Relaxed crystal structures

AlTaO4 (P-421m), relaxed in HSE06:
{"group": "P-42_1m", "cell": {"a": 4.568, "c": 5.914}, "sites": [["Al", "2c", 0, 0.5, 0.1264], ["Ta", "2c", 0, 0.5, 0.6454], ["O", "4e", 0.192, 0.692, 0.3699], ["O", "4e", 0.2014, 0.7014, 0.8806]]}

MnTa2O6 (P42/mnm), relaxed in HSE06:
{"group": "P4_2/mnm", "cell": {"a": 4.779, "c": 9.304}, "sites": [["Mn", "2a", 0, 0, 0], ["Ta", "4e", 0, 0, 0.3322], ["O", "4f", 0.3161, 0.3161, 0], ["O", "8j", 0.2927, 0.2927, 0.3177]]}

Sr2AlTaO6 (Fm-3m), relaxed in MS2:
{"group": "Fm-3m", "cell": {"a": 7.773}, "sites": [["Ta", "4a", 0, 0, 0], ["Al", "4b", 0.5, 0.5, 0.5], ["Sr", "8c", 0.25, 0.25, 0.25], ["O", "24e", 0.2545, 0, 0]]}

CrTaO4 (I41md), relaxed in MS2:
{"group": "I4_1md", "cell": {"a": 6.584, "c": 6.008}, "sites": [["Ta", "4a", 0, 0, 0], ["Cr", "4a", 0, 0, 0.4894], ["O", "8b", 0, 0.3043, -0.0109], ["O", "8b", 0, 0.3012, 0.4841]]}

Mg3HfTa6O20 (Cmm2), relaxed in HSE06:
{"group": "Cmm2", "cell": {"a": 6.693, "b": 6.679, "c": 15.454}, "sites": [["Mg", "2a", 0, 0, 0], ["Ta", "2a", 0, 0, 0.1993], ["Ta", "2a", 0, 0, 0.3994], ["Mg", "2a", 0, 0, 0.5983], ["Ta", "2a", 0, 0, 0.7996], ["Ta", "2b", 0, 0.5, 0.1031], ["Mg", "2b", 0, 0.5, 0.2997], ["Ta", "2b", 0, 0.5, 0.4961], ["Hf", "2b", 0, 0.5, 0.6947], ["Ta", "2b", 0, 0.5, 0.9049], ["O", "4d", 0.3116, 0, 0.0006], ["O", "4d", 0.2977, 0, 0.1932], ["O", "4d", 0.2971, 0, 0.402], ["O", "4d", 0.3087, 0, 0.5929], ["O", "4d", 0.3004, 0, 0.8057], ["O", "4e", 0, 0.2028, 0.1052], ["O", "4e", 0, 0.1882, 0.2972], ["O", "4e", 0, 0.2021, 0.4903], ["O", "4e", 0, 0.1933, 0.7069], ["O", "4e", 0, 0.2035, 0.8956]]}

Mg3GeTa6O20 (Cmm2), relaxed in HSE06:
{"group": "Cmm2", "cell": {"a": 6.66, "b": 6.601, "c": 15.234}, "sites": [["Mg", "2a", 0, 0, 0], ["Ta", "2a", 0, 0, 0.2031], ["Ta", "2a", 0, 0, 0.406], ["Mg", "2a", 0, 0, 0.6045], ["Ta", "2a", 0, 0, 0.7956], ["Ta", "2b", 0, 0.5, 0.1047], ["Mg", "2b", 0, 0.5, 0.3066], ["Ta", "2b", 0, 0.5, 0.5082], ["Ge", "2b", 0, 0.5, 0.701], ["Ta", "2b", 0, 0.5, 0.9035], ["O", "4d", 0.3111, 0, 0.0003], ["O", "4d", 0.2979, 0, 0.1969], ["O", "4d", 0.2968, 0, 0.4115], ["O", "4d", 0.3144, 0, 0.6089], ["O", "4d", 0.3074, 0, 0.7985], ["O", "4e", 0, 0.2018, 0.1068], ["O", "4e", 0, 0.19, 0.3026], ["O", "4e", 0, 0.2012, 0.4993], ["O", "4e", 0, 0.2097, 0.7093], ["O", "4e", 0, 0.2008, 0.8954]]}

Mg3HfTa6O20 (P2/c), relaxed in HSE06:
{"group": "P2/c", "cell": {"a": 23.771, "b": 5.698, "c": 5.058, "beta": 89.54}, "sites": [["Mg", "2e", 0, 0.1599, 0.25], ["Ta", "4g", 0.0956, 0.3229, 0.7364], ["Ta", "4g", 0.203, 0.177, 0.2324], ["Mg", "4g", 0.2986, 0.341, 0.7388], ["Ta", "4g", 0.3943, 0.1773, 0.2418], ["Hf", "2f", 0.5, 0.6874, 0.25], ["O", "4g", 0.0474, 0.117, 0.5886], ["O", "4g", 0.0579, 0.3952, 0.066], ["O", "4g", 0.1456, 0.3735, 0.4095], ["O", "4g", 0.153, 0.1265, 0.9091], ["O", "4g", 0.2407, 0.1048, 0.5591], ["O", "4g", 0.2512, 0.3829, 0.0812], ["O", "4g", 0.3462, 0.3814, 0.3987], ["O", "4g", 0.3568, 0.1086, 0.9125], ["O", "4g", 0.4451, 0.1077, 0.5519], ["O", "4g", 0.4532, 0.3856, 0.0883]]}

Mg3HfTa6O20 (Cmmm), relaxed in HSE06:
{"group": "Cmmm", "cell": {"a": 6.736, "b": 6.663, "c": 15.391}, "sites": [["Hf", "2a", 0, 0, 0], ["Mg", "4k", 0, 0, 0.2001], ["Ta", "4k", 0, 0, 0.3996], ["Ta", "4l", 0, 0.5, 0.1046], ["Ta", "4l", 0, 0.5, 0.303], ["Mg", "2c", 0.5, 0, 0.5], ["O", "4g", 0.311, 0, 0], ["O", "8o", 0.3124, 0, 0.2022], ["O", "8o", 0.2969, 0, 0.3947], ["O", "8n", 0, 0.2068, 0.0998], ["O", "8n", 0, 0.2023, 0.3071], ["O", "4j", 0, 0.1886, 0.5]]}
